Relaxed structures from a DFT study of the aqueous equilibrium [Cu(H2O)4]⁺ + NCS⁻ ⇌ [Cu(NCS)(H2O)3] + H2O; ligand, in any protonation state: thiocyanate

They can include metastable forms and fragments. Learned potentials proposed many of the starting structures.

A dissolved species (1 C, 1 Cu, 2 H, 1 N, 1 O and 1 S atoms, singlet), relaxed in B3LYP-D4 in a continuum of water:
7
pbc="F F F"
Cu -0.232 -0.308 -0.151
S 2.889 2.404 1.929
C 1.795 1.455 1.201
N 0.998 0.762 0.67
O -1.495 -1.479 -0.998
H -1.542 -1.423 -1.968
H -2.413 -1.411 -0.684

A dissolved species (1 C, 1 Cu, 4 H, 1 N, 2 O and 1 S atoms, singlet), relaxed in B3LYP-D4 in a continuum of water:
10
pbc="F F F"
Cu -0.218 0.426 -0.108
S -3.238 -2.367 -2.296
C -2.189 -1.381 -1.538
N -1.427 -0.664 -0.988
O 0.685 2.073 0.543
O 1.407 -0.8 0.952
H 2.305 -0.457 0.821
H 0.149 2.882 0.567
H 1.084 1.999 1.427
H 1.441 -1.711 0.62

A dissolved species (1 C, 1 Cu, 6 H, 1 N, 3 O and 1 S atoms, singlet), relaxed in B3LYP-D4 in a continuum of water:
13
pbc="F F F"
Cu 0.093 0.229 0.126
S 0.461 2.789 4.041
C 0.33 1.901 2.676
N 0.236 1.258 1.69
O -0.817 -1.808 0.033
O 1.756 -0.523 -1.123
O -0.952 0.802 -1.731
H -1.541 -1.834 -0.613
H -1.232 -2.062 0.873
H 2.631 -0.261 -0.796
H 1.774 -1.493 -1.12
H -0.824 0.148 -2.437
H -1.914 0.854 -1.618

A dissolved species with 12 outer waters (1 C, 1 Cu, 28 H, 1 N, 14 O and 1 S atoms, singlet), relaxed in B3LYP-D4 in a continuum of water:
46
pbc="F F F"
Cu -1.225 0.388 -0.249
S -3.821 -2.043 -3.261
C -2.987 -1.145 -2.177
N -2.369 -0.507 -1.404
O -0.444 1.78 0.877
O 0.562 -1.046 -0.021
H 1.414 -0.569 -0.161
H -1.068 2.468 1.257
H 0.059 1.423 1.666
H 0.498 -1.736 -0.725
O 0.242 -3.026 -1.881
H 1.038 -3.574 -1.957
H 0.01 -2.777 -2.813
O -0.64 -2.591 -4.453
H -0.757 -3.555 -4.624
H -1.551 -2.285 -4.282
O 1.521 2.81 -0.757
H 1.945 3.571 -0.332
H 0.784 2.553 -0.153
O -2.056 -4.681 -1.979
H -2.712 -4.018 -2.268
H -1.253 -4.145 -1.791
O -1.189 -5.329 -4.552
H -1.506 -5.247 -3.62
H -0.422 -5.918 -4.506
O -1.961 3.575 2.092
H -1.567 3.379 2.975
H -1.618 4.461 1.835
O 3.469 0.848 2.375
H 3.351 0.732 1.401
H 3.936 1.692 2.475
O -0.747 2.672 4.417
H -0.124 2.027 4.004
H -0.184 3.299 4.895
O 0.813 0.864 3.04
H 1.788 0.911 2.873
H 0.589 -0.099 3.009
O 0.148 -1.746 2.568
H 0.801 -2.403 2.853
H 0.327 -1.599 1.604
O 2.841 0.491 -0.274
H 3.509 0.276 -0.943
H 2.454 1.367 -0.541
O -1.012 6.049 1.221
H -0.421 6.484 1.856
H -0.462 5.918 0.432

A dissolved species with 12 outer waters (1 C, 1 Cu, 30 H, 1 N, 15 O and 1 S atoms, singlet), relaxed in B3LYP-D4 in a continuum of water:
49
pbc="F F F"
Cu 1.034 0.021 -0.11
S 2.37 2.07 3.917
C 1.923 1.39 2.5
N 1.575 0.899 1.483
O -0.278 -1.68 -0.095
O 2.194 -0.546 -1.833
O -0.142 1.49 -1.467
H -0.789 -1.778 -0.945
H -0.954 -1.53 0.61
H 2.882 0.156 -1.956
H 2.67 -1.407 -1.701
H -0.187 1.047 -2.34
H -1.066 1.693 -1.192
O -2.031 -1.053 1.906
H -2.966 -1.214 1.706
H -1.915 -0.069 1.868
O -1.401 1.6 1.924
H -1.311 1.727 2.904
H -0.483 1.489 1.614
O 1.422 -3.741 0.389
H 0.976 -4.575 0.175
H 0.745 -3.035 0.227
O 3.362 -2.939 -1.344
H 3.369 -3.519 -2.121
H 2.678 -3.324 -0.737
O -0.918 1.635 4.613
H -1.009 0.654 4.697
H 0.046 1.792 4.579
O -3.765 -0.361 -1.379
H -3.429 0.506 -1.049
H -4.484 -0.137 -1.989
O -1.219 -1.12 4.569
H -1.572 -1.211 3.653
H -1.915 -1.47 5.145
O -1.673 -1.84 -2.392
H -1.102 -1.271 -2.954
H -2.437 -1.276 -2.123
O 3.857 1.589 -2.024
H 4.072 1.869 -2.927
H 3.201 2.254 -1.695
O 0.2 -0.212 -3.623
H 0.474 -0.063 -4.54
H 1.023 -0.421 -3.111
O -2.652 1.981 -0.445
H -2.352 1.969 0.495
H -3.073 2.843 -0.585
O 1.904 3.25 -1.027
H 2.025 3.2 -0.066
H 1.121 2.672 -1.201
